Relaxed structures: amorphous SiO2/HfO2 with an oxide layer of 50% Na and 50% W

Each slab has the added oxide between SiO2 below and HfO2 above. Learned potentials melted, quenched and relaxed it. DFT then relaxed only its middle, for up to 12 steps.

A slab (Hf24Na4O110Si24W4), relaxed in r2SCAN:
166
Lattice="10.5 0 0 0 10.5 0 0 0 30" pbc="T T F"
O 3.78 10.468 5.39
O 1.109 0.936 5.469
O 6.567 9.819 5.649
O 9.047 0.356 5.68
O 8.426 7.992 5.807
Si 2.573 0.771 6.15
Si 8.095 9.594 6.181
Si 10.237 1.318 6.304
O 10.096 2.97 6.314
O 6.473 6.124 6.306
Si 5.128 10.182 6.314
O 3.135 2.263 6.488
O 8.878 5.301 6.553
Si 7.968 6.648 6.663
O 5.051 3.951 6.834
O 5.435 1.147 6.996
O 4.681 8.892 7.199
Si 4.541 2.48 7.284
Si 9.962 4.317 7.276
Si 5.628 5.337 7.457
O 0.673 5.413 7.556
O 2.347 10.496 7.585
O 8.275 9.634 7.794
O 10.433 0.871 7.859
O 2.32 7.533 7.974
O 4.578 6.407 8.064
O 7.896 7.128 8.232
Si 3.906 7.888 8.213
Si 0.96 6.769 8.45
O 10.276 7.886 8.437
Si 1.273 0.52 8.69
O 9.624 3.639 8.723
O 6.603 4.826 8.655
Si 8.754 8.41 8.746
O 4.354 2.448 8.891
O 1.794 1.882 9.377
O 4.028 8.441 9.726
Na 7.526 0.779 9.78
O 1.025 9.829 9.751
O 1.213 6.13 9.907
Si 3.259 2.083 10.018
Si 9.191 3.269 10.207
O 9.001 9.132 10.195
O 7.579 3.241 10.292
Si 6.683 4.616 10.3
O 3.858 0.665 10.475
O 9.575 1.737 10.6
Si 0.034 9.263 10.921
O 7.367 5.922 10.988
O 3.134 3.117 11.245
O 5.425 4.126 11.19
O 9.714 4.344 11.241
Si 4.04 8.1 11.333
O 6.256 10.336 11.431
Si 1.385 6.535 11.464
O 5.424 7.384 11.585
O 0.38 7.839 11.591
O 2.864 7.092 11.735
Si 4.723 0.298 11.792
O 0.174 10.399 12.065
Si 9.785 1.247 12.181
Si 4.449 3.306 12.223
Si 6.824 6.914 12.225
O 3.945 9.45 12.256
O 1.164 5.26 12.431
O 7.707 8.32 12.419
O 8.354 0.618 12.628
O 4.818 1.714 12.604
Si 10.386 4.239 12.725
Si 7.262 9.883 12.707
O 10.459 2.548 12.896
O 4.298 4.023 13.625
O 6.641 6.115 13.562
O 9.606 4.895 13.915
O 6.358 10.011 14.017
O 7.42 3.705 14.686
Hf 5.72 4.836 14.873
Na 9.59 7.442 14.918
O 8.73 9.601 15.041
Na 3.882 1.819 15.239
W 8.89 4.209 15.715
O 0.89 8.3 15.826
W 7.213 9.981 15.821
O 2.326 0.334 15.873
O 10.357 3.275 15.933
O 5.813 0.915 16.016
O 5.195 6.124 16.099
O 8.927 5.843 16.304
O 5.444 3.378 16.448
O 3.697 8.311 16.441
O 6.66 8.521 16.548
W 2.174 9.203 16.586
O 7.856 0.643 17.175
Na 0.865 1.806 17.228
O 7.912 3.468 17.222
W 6.365 2.113 17.365
Hf 5.101 7.254 17.782
O 1.908 9.484 18.358
O 5.051 1.712 18.555
O 6.792 6.501 18.64
O 2.246 1.811 18.964
O 4.319 5.979 18.956
O 4.67 9.117 18.967
O 7.352 2.095 19.084
O 9.916 2.086 19.064
O 9.797 9.091 19.125
O 9.612 5.619 19.155
O 7.355 9.179 19.166
Hf 3.32 0.249 19.42
Hf 8.715 3.804 19.385
Hf 8.559 0.315 19.55
Hf 8.425 7.443 19.504
O 1.687 7.287 20.291
O 7.039 4.139 20.373
Hf 0.901 2.134 20.525
O 1.666 3.976 20.476
Hf 5.587 5.751 20.514
Hf 0.664 5.641 20.635
Hf 0.692 8.961 20.592
Hf 5.915 9.082 20.649
Hf 5.893 2.268 20.681
O 1.915 0.112 20.808
O 7.094 0.458 20.919
O 4.573 0.535 20.995
O 7.113 7.357 20.97
O 9.863 0.386 21.064
O 4.672 3.844 21.076
O 9.729 3.779 21.083
O 9.773 7.396 21.113
O 4.631 7.468 21.157
O 0.489 2.143 22.727
O 5.742 2.144 22.733
O 0.492 5.64 22.725
O 5.741 5.645 22.734
O 0.491 9.141 22.727
O 5.745 9.141 22.732
O 3.217 2.146 22.929
O 8.462 2.145 22.921
O 3.215 5.647 22.928
O 8.464 5.647 22.92
O 3.214 9.148 22.929
O 8.466 9.145 22.921
Hf 4.33 0.396 23.22
Hf 9.579 0.396 23.209
Hf 4.331 3.898 23.218
Hf 9.579 3.896 23.207
Hf 4.329 7.398 23.219
Hf 9.581 7.396 23.208
Hf 1.743 2.145 24.313
Hf 6.996 2.143 24.315
Hf 1.742 5.643 24.314
Hf 6.998 5.646 24.315
Hf 1.741 9.144 24.315
Hf 6.998 9.142 24.315
O 0.45 0.395 24.682
O 2.89 0.396 24.744
O 5.704 0.394 24.69
O 8.146 0.394 24.736
O 0.449 3.896 24.681
O 2.891 3.896 24.741
O 5.703 3.898 24.69
O 8.144 3.896 24.733
O 0.449 7.395 24.682
O 2.889 7.396 24.742
O 5.702 7.4 24.689
O 8.146 7.394 24.738

A slab (Hf24Na4O110Si24W4), relaxed in r2SCAN:
166
Lattice="10.5 0 0 0 10.5 0 0 0 29" pbc="T T F"
O 0.8 4.905 5.026
O 2.121 7.28 5.01
O 3.674 9.359 5.315
O 4.831 1.484 5.42
O 0.813 2.128 5.372
O 10.127 7.461 5.381
O 3.021 3.514 5.487
Si 0.868 6.426 5.594
O 6.137 9.443 5.651
Si 1.425 3.586 5.775
O 0.05 10.174 5.784
Si 4.831 10.38 5.894
Si 3.241 7.932 5.982
Si 4.372 2.923 6.175
O 5.405 4.219 6.16
O 4.287 6.705 6.167
Si 9.913 8.779 6.335
O 6.742 6.724 6.403
Si 0.687 0.964 6.521
Si 6.857 8.357 6.647
O 8.355 8.876 6.565
Si 5.452 5.758 6.773
O 1.055 6.288 7.213
O 2.126 0.716 7.264
O 1.073 3.748 7.35
O 2.691 8.242 7.5
O 4.603 10.493 7.486
O 10.264 1.556 7.745
O 4.023 2.496 7.718
O 0.096 8.623 7.797
Si 3.498 0.993 8.116
Si 1.317 7.613 8.102
O 6.269 8.581 8.133
O 5.309 5.519 8.38
Si 0.381 2.865 8.504
O 7.624 4.359 8.828
O 10 3.889 9.327
Na 3.348 4.607 9.336
Si 6.744 9.393 9.444
O 8.388 9.422 9.375
O 2.986 0.359 9.544
Si 6.428 5.189 9.478
O 1.595 2.584 9.623
O 6.296 0.435 9.728
O 1.403 7.226 9.664
O 8.216 2.155 9.979
Si 8.564 3.737 10.033
O 7.152 6.457 10.116
O 5.575 4.145 10.343
O 3.764 6.406 10.602
O 0.279 9.868 10.554
Si 1.931 10.253 10.699
Si 7.242 1.215 10.819
O 6.303 8.682 10.842
Si 9.191 9.547 10.791
Si 2.526 7.293 10.902
O 2.653 8.908 11.187
Si 1.998 2.538 11.254
O 3.636 2.839 11.277
Si 7.256 7.476 11.351
O 8.454 4.338 11.483
O 8.306 0.213 11.594
Si 5.139 3.291 11.605
O 8.782 8.107 11.55
O 1.873 0.971 11.762
O 6.247 2.084 11.815
Na 10.433 5.251 12.144
O 1.189 3.439 12.232
O 1.788 6.752 12.33
O 6.684 6.72 12.652
O 5.275 4.324 12.86
Si 5.506 5.87 13.347
Na 7.697 3.417 13.438
O 4.197 6.786 13.512
O 4.441 0.636 13.706
Si 2.596 6.628 13.735
Na 1.306 2.085 14.13
O 2.352 5.306 14.58
O 2.102 7.909 14.679
O 6.119 5.544 14.824
W 4.744 1.457 15.176
O 6.401 2.171 15.221
O 3.492 2.743 15.328
O 8.946 2.925 15.337
O 9.649 5.569 15.275
O 1.271 0.016 15.453
O 7.805 10.332 15.786
W 1.377 8.898 16.04
O 0.908 3.607 16.236
O 7.286 7.386 16.241
Hf 2.733 4.457 16.344
W 9.735 4.269 16.407
O 10.218 8.403 16.504
O 4.536 0.332 16.567
Hf 7.973 1.623 16.624
W 6.444 5.843 16.624
O 4.803 4.906 16.926
O 7.634 4.615 16.98
Hf 8.256 8.977 17.092
O 2.547 6.066 17.415
O 2.402 8.922 17.486
O 9.238 2.804 17.792
O 9.127 0.172 17.898
O 6.484 1.937 18.041
O 9.926 5.225 18.105
O 6.422 9.428 18.125
O 5.96 6.562 18.339
O 2.931 3.632 18.389
Hf 5.034 0.49 18.569
Hf 4.017 5.721 18.745
O 2.986 0.541 18.902
O 8.378 7.648 19.006
O 1.091 7.562 19.461
Hf 9.757 3.53 19.613
O 4.039 7.476 19.631
Hf 2.57 8.942 19.594
Hf 10.01 6.586 19.688
Hf 6.406 8.265 19.709
Hf 9.597 0.443 19.783
O 0.639 2.042 19.771
Hf 2.693 2.326 19.788
Hf 6.501 3.132 19.804
O 4.802 1.979 19.958
O 8.296 2.049 20.089
O 4.893 4.575 20.154
O 8.036 4.644 20.177
O 4.794 9.725 20.156
O 0.681 4.87 20.262
O 7.971 9.828 20.301
O 0.898 9.989 20.262
O 2.781 3.315 21.834
O 6.279 3.317 21.836
O 9.78 3.312 21.838
O 9.78 8.561 21.849
O 2.781 8.563 21.85
O 6.279 8.565 21.851
O 2.781 0.59 22.038
O 6.284 0.59 22.04
O 9.781 0.584 22.043
O 2.78 5.842 22.035
O 6.286 5.842 22.04
O 9.783 5.84 22.036
Hf 1.031 4.727 22.32
Hf 4.532 4.73 22.32
Hf 8.034 4.727 22.324
Hf 1.033 9.975 22.334
Hf 4.531 9.977 22.334
Hf 8.03 9.975 22.336
Hf 2.783 2.066 23.42
Hf 6.282 2.065 23.421
Hf 9.782 2.061 23.422
Hf 2.782 7.308 23.429
Hf 6.284 7.31 23.431
Hf 9.783 7.308 23.429
O 1.034 3.356 23.791
O 4.528 3.358 23.791
O 8.028 3.354 23.793
O 4.532 6.163 23.849
O 1.032 8.603 23.805
O 4.53 8.603 23.805
O 8.027 8.602 23.807
O 1.032 0.917 23.852
O 4.532 0.918 23.851
O 8.032 0.916 23.855
O 1.031 6.161 23.851
O 8.037 6.161 23.854

A slab (Hf24Na4O110Si24W4), relaxed in r2SCAN:
166
Lattice="10.5 0 0 0 10.5 0 0 0 29" pbc="T T F"
O 8.537 1.519 5.057
O 7.627 9.33 5.094
O 7.318 6.586 5.159
O 8.149 4.062 5.332
O 9.685 7.836 5.29
O 0.241 3.421 5.4
O 1.026 5.926 5.564
Si 9.214 2.897 5.716
O 5.529 4.662 5.704
Si 8.112 7.9 5.724
Si 7.677 0.293 5.788
Si 7.079 5.138 5.894
O 2.837 4.144 5.951
Si 0.442 7.311 6.142
O 6.146 0.677 6.222
Si 1.261 4.443 6.201
O 1.574 8.473 6.408
Si 4.309 4.074 6.63
O 4.557 2.524 6.942
O 8.451 0.153 7.206
O 9.367 2.627 7.314
O 7.882 7.853 7.345
Si 5.653 1.527 7.541
O 7.405 5.312 7.486
O 10.353 6.924 7.593
O 3.285 7.091 7.706
O 0.984 4.418 7.821
Si 2.449 8.462 7.792
Si 8.473 1.536 8.074
O 7.002 2.208 8.144
O 4.376 4.827 8.065
O 3.362 9.729 8.139
Si 7.291 6.694 8.334
O 5.745 7.101 8.482
Si 4.351 6.326 8.64
O 5.377 0.563 8.772
O 1.427 8.383 9.039
Si 0.268 7.278 9.17
Si 0.866 4.389 9.39
Si 4.092 10.368 9.459
O 8.825 1.516 9.697
O 9.954 3.795 9.816
O 0.888 5.934 9.837
O 7.857 6.328 9.756
O 3.374 1.2 10.038
O 1.991 3.43 10.004
O 3.937 6.098 10.197
O 9.665 7.91 10.187
O 4.634 9.307 10.537
Na 6.248 2.128 10.601
Si 9.34 2.668 10.756
Si 2.988 2.515 10.875
Si 8.285 7.402 10.906
O 7.202 8.576 11.015
O 4.258 3.556 11.158
O 1.086 10.039 11.265
Si 3.92 5.156 11.522
O 8.222 3.55 11.62
Si 5.908 9.392 11.649
O 10.28 2.042 11.894
O 6.179 0.404 12.003
O 1.145 7.308 12.111
O 2.484 5.098 12.249
O 8.312 6.398 12.181
O 2.393 1.971 12.258
O 10.355 4.962 12.529
O 5.023 5.752 12.543
Si 8.721 4.856 12.599
W 0.778 9.067 12.663
Si 1.191 5.858 12.875
O 5.404 8.405 12.891
Si 0.954 1.837 12.997
O 9.578 8.882 13.046
Si 5.196 6.965 13.625
Na 7.191 1.998 13.735
O 0.694 0.448 13.781
O 8.069 4.537 14.004
O 1.041 3.042 14.085
O 1.997 8.934 14.083
O 1.266 6.147 14.447
O 6.5 6.573 14.559
O 3.994 7.129 14.659
Na 9.37 7.147 14.667
Na 4.442 9.608 14.743
O 6.72 10.234 14.785
O 6.112 3.548 15.304
W 6.864 5.058 15.642
O 3.232 4.263 15.656
Hf 2.366 7.238 15.838
Hf 1.222 10.04 15.76
W 1.667 3.336 15.851
O 0.357 8.225 16.093
O 1.348 1.525 16.159
O 8.914 0.617 16.349
O 8.22 8.277 16.326
W 7.529 9.916 16.287
O 0.399 4.399 16.403
O 2.856 9.194 16.373
O 8.447 5.001 16.494
O 5.956 5.601 17.217
O 3.067 6.364 17.506
O 6.151 10.057 17.452
O 2.456 3.131 17.627
Hf 3.977 4.479 17.743
O 5.322 3.031 17.867
O 0.577 10.015 17.867
O 0.526 6.433 17.965
Hf 9.88 8.148 18.008
Hf 9.61 1.016 18.346
O 10.325 2.866 18.294
Hf 9.668 4.845 18.262
O 8.542 9.609 18.646
O 8.561 6.739 18.667
O 7.836 1.45 19.052
O 7.906 4.37 19.169
Hf 6.744 6.242 19.345
Hf 6.459 2.899 19.416
Hf 6.704 10.047 19.447
O 2.716 1.168 19.48
Hf 1.621 2.834 19.482
O 2.874 4.634 19.497
Hf 1.915 6.485 19.451
O 2.893 8.226 19.556
Hf 1.855 9.907 19.561
O 6.021 8.122 19.761
O 5.476 4.761 19.914
O 0.319 8.221 19.87
O 0.251 1.038 20.005
O 5.534 1.092 19.99
O 0.329 4.748 19.954
O 1.508 2.902 21.59
O 6.756 2.907 21.569
O 1.507 6.407 21.593
O 6.754 6.411 21.572
O 1.508 9.909 21.591
O 6.753 9.918 21.568
O 4.227 2.909 21.773
O 9.481 2.904 21.777
O 4.224 6.411 21.769
O 9.481 6.407 21.78
O 4.224 9.91 21.771
O 9.481 9.906 21.775
Hf 0.099 1.155 22.072
Hf 5.344 1.16 22.052
Hf 0.096 4.655 22.075
Hf 5.343 4.66 22.053
Hf 0.097 8.158 22.074
Hf 5.341 8.162 22.05
Hf 2.763 2.906 23.172
Hf 8.004 2.905 23.158
Hf 2.763 6.408 23.172
Hf 8.004 6.408 23.159
Hf 2.763 9.908 23.173
Hf 8.004 9.909 23.157
O 1.468 1.159 23.549
O 6.712 1.164 23.529
O 1.466 4.657 23.549
O 6.711 4.662 23.526
O 1.467 8.159 23.549
O 6.712 8.167 23.522
O 3.912 1.157 23.589
O 9.154 1.154 23.591
O 3.91 4.659 23.587
O 9.15 4.655 23.59
O 3.911 8.158 23.588
O 9.151 8.158 23.592

A slab (Hf24Na4O110Si24W4), relaxed in r2SCAN:
166
Lattice="10.5 0 0 0 10.5 0 0 0 29" pbc="T T F"
O 0.289 7.352 5.059
O 8.168 8.371 5.058
O 7.539 0.433 5.218
O 5.524 9.154 5.189
O 8.546 5.795 5.267
O 2.95 8.216 5.264
O 7.878 3.098 5.593
Si 9.219 7.242 5.592
Si 7.068 9.426 5.659
O 3.415 0.221 5.92
Si 4.06 9.236 5.919
O 9.895 1.526 5.986
O 10.325 4.081 5.964
Si 1.636 7.568 5.986
Si 8.265 1.59 6.095
O 1.94 2.366 6.113
Si 8.732 4.411 6.086
Si 0.412 2.685 6.529
O 2.099 6.208 6.758
Si 2.875 1.327 6.963
O 9.375 7.399 7.209
O 1.203 8.597 7.175
O 7.112 9.356 7.291
O 4.313 8.902 7.47
O 4.19 2.051 7.609
O 8.316 4.594 7.63
O 7.849 1.303 7.673
O 9.588 9.929 7.923
Si 10.303 8.498 7.973
O 1.874 0.763 8.153
O 0.317 2.795 8.158
O 5.764 4.244 8.159
O 3.12 4.274 8.184
Si 2.657 5.803 8.233
Si 8.041 10.284 8.259
Si 4.426 3.384 8.512
O 3.954 6.67 8.689
Si 7.237 4.499 8.827
Si 4.212 8.242 8.946
Si 0.919 1.649 9.135
O 1.504 5.96 9.342
O 10.4 8.053 9.502
O 7.426 5.846 9.76
O 5.556 8.55 9.799
O 7.56 10.194 9.772
O 7.514 3.27 9.864
O 2.996 8.724 9.899
O 10.176 1.002 9.96
O 4.493 3.013 10.077
O 1.95 2.03 10.321
Si 0.541 6.809 10.307
O 5.195 0.542 10.64
Si 6.21 9.794 10.591
O 9.9 5.79 10.814
Si 8.316 5.962 11.139
Si 4.822 1.993 11.28
Si 9.767 0.976 11.537
Si 7.526 3.167 11.488
O 1.328 7.497 11.546
Si 2.608 8.585 11.491
Si 2.079 1.227 11.732
O 2.063 10.103 11.795
O 8.611 2.04 11.893
O 8.214 7.397 11.889
O 9.368 9.945 11.891
O 7.866 4.669 12.046
O 6.091 2.642 12.059
O 6.735 9.475 12.089
O 3.537 1.735 12.256
O 0.585 1.447 12.406
Si 8.216 8.927 12.493
O 3.577 8.038 12.591
O 1.967 3.749 13.397
Na 2.355 6.196 13.363
O 8.571 8.979 14.044
Na 0.425 9.758 14.138
O 10.037 4.55 14.301
Na 4.481 8.464 14.562
W 0.965 3.504 14.795
O 0.743 1.708 15.084
O 6.261 9.444 15.37
O 4.904 6.424 15.541
O 8.376 0.799 15.732
O 0.328 6.779 15.662
Hf 9.142 5.588 15.819
O 7.218 4.83 15.935
W 7.898 9.443 15.89
O 2.06 4.13 16.056
O 8.426 7.622 16.215
O 10.179 9.679 16.347
O 3.136 9.101 16.437
O 9.827 3.45 16.657
O 4.795 3.727 16.674
W 5.636 5.391 16.724
Hf 10.105 1.228 16.801
Na 6.798 2.334 16.834
Hf 10.459 7.907 17.223
O 7.607 9.617 17.702
O 9.556 5.893 17.752
Hf 3.082 3.909 17.911
O 6.582 6.371 18.027
O 1.489 0.102 18.143
O 4.368 0.424 18.055
W 3.101 9.594 18.09
O 1.229 2.569 18.152
O 4.295 5.562 18.2
O 8.889 1.286 18.413
O 1.589 5.137 18.545
O 1.584 8.021 18.454
Hf 10.343 4.064 18.593
O 8.357 4.151 19.118
O 9.459 8.003 19.119
O 4.084 8.4 19.092
O 6.311 2.549 19.161
O 3.468 2.813 19.472
Hf 8.226 6.266 19.542
Hf 8.206 9.52 19.609
Hf 1.193 1.299 19.843
Hf 4.854 1.412 19.8
Hf 5.113 6.744 19.76
Hf 1.466 6.626 19.872
Hf 8.16 2.321 19.958
O 6.952 7.996 19.953
O 10.25 2.783 20.179
O 3.012 0.277 20.323
O 6.776 0.356 20.347
O 10.195 5.632 20.299
O 10.103 0.063 20.358
O 6.541 5.465 20.425
O 3.22 5.958 20.408
O 1.384 1.522 21.98
O 4.88 1.519 21.978
O 8.384 1.517 21.978
O 1.377 6.77 21.974
O 4.883 6.768 21.976
O 8.386 6.767 21.976
O 1.382 4.244 22.169
O 4.884 4.242 22.169
O 8.383 4.239 22.165
O 1.383 9.496 22.17
O 4.883 9.492 22.168
O 8.383 9.491 22.167
Hf 3.134 0.112 22.462
Hf 6.634 0.109 22.46
Hf 10.134 0.112 22.461
Hf 3.133 5.359 22.457
Hf 6.635 5.359 22.458
Hf 10.132 5.361 22.458
Hf 1.382 2.776 23.562
Hf 4.883 2.774 23.561
Hf 8.383 2.775 23.56
Hf 1.381 8.024 23.558
Hf 4.882 8.024 23.558
Hf 8.383 8.024 23.559
O 3.134 1.485 23.934
O 6.632 1.483 23.93
O 10.133 1.484 23.933
O 3.129 6.734 23.925
O 6.635 6.733 23.928
O 10.132 6.733 23.932
O 3.132 3.926 23.987
O 6.634 3.925 23.988
O 10.131 3.926 23.987
O 3.133 9.174 23.987
O 6.632 9.174 23.987
O 10.132 9.175 23.988

A slab (Hf24Na4O110Si24W4), relaxed in r2SCAN:
166
Lattice="10.5 0 0 0 10.5 0 0 0 30" pbc="T T F"
O 8.62 4.161 5.491
O 0.747 5.16 5.649
O 5.714 4.137 5.683
O 2.702 7.331 5.776
O 5.277 7.773 5.962
O 3.892 2.138 6.111
O 7.341 6.293 6.1
Si 7.195 4.681 6.161
Si 10.064 4.243 6.31
O 3.81 9.864 6.288
O 3.202 4.806 6.399
Si 2.022 5.938 6.365
Si 4.367 3.67 6.533
Si 3.845 8.242 6.53
O 0.061 2.708 6.659
O 7.486 8.92 6.748
Si 6.628 7.547 6.816
O 9.301 0.423 6.929
Si 3.911 0.792 7.069
Si 8.727 9.537 7.58
O 7.202 4.192 7.699
O 1.394 6.51 7.748
O 9.757 8.275 7.662
Si 9.943 1.676 7.784
O 9.688 4.899 7.762
O 2.667 0.768 8.079
O 5.21 1.019 8.065
O 4.679 3.568 8.123
O 3.847 7.892 8.134
O 6.277 7.185 8.383
Si 0.535 7.675 8.469
Si 8.517 4.153 8.619
O 8.979 2.593 8.735
O 1.433 8.998 8.712
O 0.371 0.977 8.915
O 8.257 10.079 9.03
Si 1.675 0.043 9.116
Si 5.148 2.332 9.051
Si 4.896 7.31 9.241
O 6.528 2.602 9.851
O 8.265 5.02 9.902
O 4.242 5.961 9.912
O 0.007 7.089 9.887
O 4.017 2.247 10.205
O 5.03 8.387 10.442
O 2.293 0.091 10.584
Si 8.392 9.962 10.685
O 1.813 5.738 11.191
O 7.836 8.559 11.244
Si 3.423 5.74 11.312
O 9.915 10 11.306
O 7.653 0.781 11.352
Si 7.022 2.268 11.373
Si 0.409 6.55 11.356
Si 8.273 5.036 11.496
Si 4.149 2.674 11.749
O 7.976 3.477 11.919
O 3.844 4.273 11.949
O 9.812 5.453 11.922
O 7.166 6.107 11.947
Si 4.679 8.345 12.034
Si 2.685 0.202 12.132
O 5.647 2.303 12.276
O 3.792 7 12.258
O 0.526 7.823 12.353
O 3.943 9.731 12.447
O 3.092 1.736 12.546
Si 7.439 7.63 12.585
Si 0.096 9.364 12.654
O 5.992 8.344 12.943
O 1.435 10.222 12.991
Na 10.484 3.968 13.779
O 8.423 7.509 13.763
O 9.771 9.646 14.031
O 9.595 2.003 14.11
Na 4 4.581 14.258
O 1.778 5.219 14.551
O 5.221 6.293 14.639
Na 5.725 10.326 14.635
W 9.391 0.608 15.138
O 5.717 3.191 15.45
O 7.701 0.498 15.618
Na 8.91 7.161 15.868
O 5.207 8.698 15.975
O 0.436 3.509 16.103
W 5.205 6.977 16.232
O 3.227 3.828 16.32
W 1.516 4.832 16.262
O 10.418 0.63 16.587
O 4.045 1.345 16.844
O 0.331 6.135 16.768
O 6.887 6.331 16.755
O 3.515 6.387 16.781
W 4.774 3.004 16.879
O 5.964 2.353 18.233
O 4.921 4.495 18.253
O 1.821 4.72 18.41
O 1.776 1.968 18.509
O 8.823 2.032 18.539
O 5.301 7.188 18.526
O 8.896 7.35 18.46
O 1.801 9.951 18.532
O 8.843 4.839 18.64
O 8.765 10.046 18.57
Hf 3.399 0.663 18.747
O 1.811 7.213 18.713
O 5.353 10.212 18.677
Hf 0.046 0.843 18.765
Hf 7.254 6.195 18.771
Hf 0.054 6.14 18.886
Hf 3.511 6.14 18.896
Hf 7.177 0.816 18.961
O 3.727 2.264 19.997
Hf 1.842 3.382 20.006
Hf 5.402 3.441 20.065
Hf 8.86 3.405 20.05
Hf 1.804 8.67 20.116
Hf 5.33 8.709 20.073
Hf 8.851 8.715 20.078
O 7.098 7.598 20.245
O 0.09 2.301 20.285
O 7.087 2.261 20.432
O 6.931 4.862 20.39
O 0.026 7.558 20.387
O 3.623 7.582 20.36
O 0.168 4.808 20.488
O 3.574 4.793 20.493
O 0.072 10.107 20.48
O 3.523 10.075 20.519
O 7.107 10.076 20.573
O 1.824 3.686 22.182
O 5.322 3.691 22.18
O 8.831 3.686 22.182
O 1.827 8.935 22.19
O 5.326 8.939 22.187
O 8.835 8.934 22.191
O 1.823 0.963 22.385
O 5.324 0.965 22.379
O 8.827 0.961 22.384
O 1.825 6.213 22.383
O 5.327 6.217 22.375
O 8.828 6.214 22.379
Hf 0.076 5.101 22.668
Hf 3.576 5.103 22.663
Hf 7.076 5.104 22.663
Hf 0.076 10.349 22.676
Hf 3.573 10.351 22.672
Hf 7.074 10.352 22.672
Hf 1.824 2.44 23.77
Hf 5.323 2.441 23.764
Hf 8.825 2.438 23.768
Hf 1.827 7.686 23.774
Hf 5.328 7.687 23.77
Hf 8.829 7.685 23.773
O 0.074 3.734 24.143
O 3.573 3.736 24.138
O 7.073 3.734 24.134
O 3.575 8.983 24.146
O 7.078 8.983 24.143
O 0.073 1.292 24.198
O 3.575 1.295 24.194
O 7.072 1.294 24.192
O 0.076 6.539 24.195
O 3.58 6.54 24.191
O 7.077 6.541 24.191
O 0.079 8.981 24.152
